Relaxed point defects in RuIrPb2O7 (Imma)

Each is one defect in a periodic cell, named by the atoms that it adds and removes. Nearby atoms may have rearranged, and its site needn't be the most stable one. Unless it was free, the lattice is the bulk crystal's, which may come from another functional.

One O vacancy (Ir16O111Pb32Ru16), relaxed in r2SCAN:
175
Lattice="-7.2595 0 10.2949 0 0 20.5897 -14.5189 14.613 20.5897" pbc="T T T"
O -2.2 0.373 3.846
O -3.646 1.827 5.848
Pb -5.416 1.827 7.721
Ir -5.446 5.481 7.722
O -3.415 1.827 8.893
O -5.795 4.026 9.018
Ru -7.259 0.005 10.295
Pb -3.6 0.012 10.258
Ru -7.259 3.648 10.295
O -7.259 5.48 11.062
O -5.798 0.367 11.573
O -1.466 0.356 11.588
O -5.798 3.286 11.573
O -3.626 1.827 12.039
Ir -5.433 1.827 12.851
Pb -9.063 5.453 12.882
Pb -5.456 5.453 12.882
O -7.259 1.827 13.637
O -5.059 0.373 14.141
O -9.46 3.28 14.141
O -5.059 3.28 14.141
O -2.155 0.357 14.159
O -9.422 7.671 14.158
O -7.259 5.315 14.285
Ru -3.619 -0.001 15.436
Pb -7.259 7.287 15.435
Pb -7.259 0.082 15.502
Pb -7.259 3.571 15.502
O -3.614 1.827 16.143
O -10.89 9.133 16.165
O -9.479 4.057 16.727
O -5.04 4.057 16.727
O -9.426 6.942 16.72
O -7.259 5.502 17.236
Pb -8.958 1.827 17.942
Pb -5.561 1.827 17.942
Pb -1.843 1.827 18.016
Ir -9.078 5.499 18.024
Pb -12.702 9.133 18.019
Ir -12.705 12.785 18.017
O -10.891 5.492 18.827
O -3.844 1.827 19.188
O -8.714 4.045 19.324
O -5.805 4.045 19.324
O -13.053 6.931 19.32
O -8.73 6.942 19.319
O -13.053 11.335 19.32
O -10.885 9.133 19.362
O -7.259 1.827 19.939
Pb -3.659 0.012 20.553
Pb -10.86 3.641 20.553
Pb -3.659 3.641 20.553
Ru -7.259 3.663 20.605
Ru -14.519 7.307 20.596
Pb -10.905 7.305 20.607
Ru -14.519 10.959 20.596
Pb -10.905 10.961 20.607
O -7.259 5.485 21.368
O -14.519 12.786 21.357
O -5.793 0.356 21.883
O -1.462 0.367 21.868
O -8.726 3.297 21.883
O -5.793 3.297 21.883
O -10.894 5.456 21.854
O -13.056 7.675 21.875
O -8.728 7.673 21.874
O -13.056 10.592 21.875
O -3.634 1.827 22.334
O -10.891 9.133 22.356
Ir -1.826 1.827 23.146
Ir -9.073 1.827 23.163
Ir -5.446 1.827 23.163
Pb -9.082 5.487 23.163
Ir -16.331 9.133 23.166
Ir -12.707 9.133 23.166
Ir -9.074 9.133 23.164
Pb -16.322 12.814 23.177
O -7.259 1.827 23.985
O -14.519 9.133 23.967
O -5.105 0.357 24.454
O -9.414 3.297 24.454
O -5.105 3.297 24.454
O -7.259 5.462 24.475
O -12.357 7.671 24.453
O -9.422 7.673 24.455
O -16.681 10.596 24.453
O -12.357 10.596 24.453
O -14.519 12.951 24.58
O -10.883 5.485 24.967
Pb -7.259 0.003 25.745
Ru -3.64 -0.001 25.731
Pb -7.259 3.65 25.744
Ru -10.879 3.654 25.731
Ru -3.64 3.654 25.731
Ru -10.889 7.308 25.734
Pb -7.259 7.305 25.736
Pb -14.519 10.979 25.73
Ru -10.889 10.958 25.734
O -10.888 9.133 26.46
O -7.259 1.827 26.981
O -9.414 4.03 27.008
O -5.105 4.03 27.008
O -12.353 6.942 27.015
O -9.419 6.935 27.012
O -14.519 9.133 26.969
O -16.685 11.324 27.015
O -12.353 11.324 27.015
O -16.738 14.209 27.022
O -7.259 5.475 27.499
O -14.519 12.764 27.531
Ir -12.701 5.499 28.319
Ir -9.073 5.481 28.311
Pb -16.333 9.133 28.306
Pb -12.705 9.133 28.306
Pb -9.077 9.133 28.314
Ir -16.337 12.768 28.319
Ir -12.701 12.768 28.319
O -10.887 5.492 29.122
O -18.15 12.775 29.122
O -8.724 4.026 29.608
O -13.048 6.942 29.614
O -8.726 6.931 29.615
O -15.989 11.325 29.614
O -13.048 11.325 29.614
O -20.314 14.24 29.608
O -15.973 14.221 29.619
O -10.893 9.133 29.657
O -7.259 1.827 30.179
O -14.519 9.133 30.164
Ru -14.519 7.311 30.89
Pb -10.873 7.305 30.901
Ru -14.519 10.955 30.89
Ru -14.519 14.604 30.899
O -14.519 12.782 31.663
O -10.885 5.456 32.148
O -18.153 12.811 32.149
O -8.721 3.286 32.163
O -13.051 7.673 32.169
O -8.723 7.675 32.17
O -15.987 10.593 32.169
O -13.051 10.593 32.169
O -10.888 9.133 32.651
Pb -12.697 5.487 33.458
Ir -12.704 9.133 33.459
Pb -19.975 12.814 33.472
Pb -16.341 12.78 33.458
O -14.519 9.133 34.271
O -12.356 7.673 34.75
O -16.681 10.593 34.75
O -12.356 10.593 34.75
O -14.519 12.805 34.77
O -10.896 5.485 35.262
O -18.142 12.781 35.262
Ru -10.89 7.308 36.029
Pb -14.519 10.961 36.03
Ru -10.89 10.958 36.029
O -12.36 6.935 37.307
O -14.519 9.133 37.271
O -16.678 11.332 37.307
O -12.36 11.332 37.307
O -19.559 14.209 37.317
O -16.673 14.236 37.303
O -14.519 12.791 37.794
Ir -16.332 12.785 38.606
O -18.147 12.775 39.416
O -15.985 11.335 39.91
O -20.324 14.221 39.914
O -15.984 14.24 39.903
O -14.519 9.133 40.455
Pb -18.133 10.961 41.197
O -18.144 12.811 42.443
O -15.982 10.592 42.465
Pb -19.956 12.78 43.753
O -18.155 12.781 45.557
O -19.624 14.236 47.598
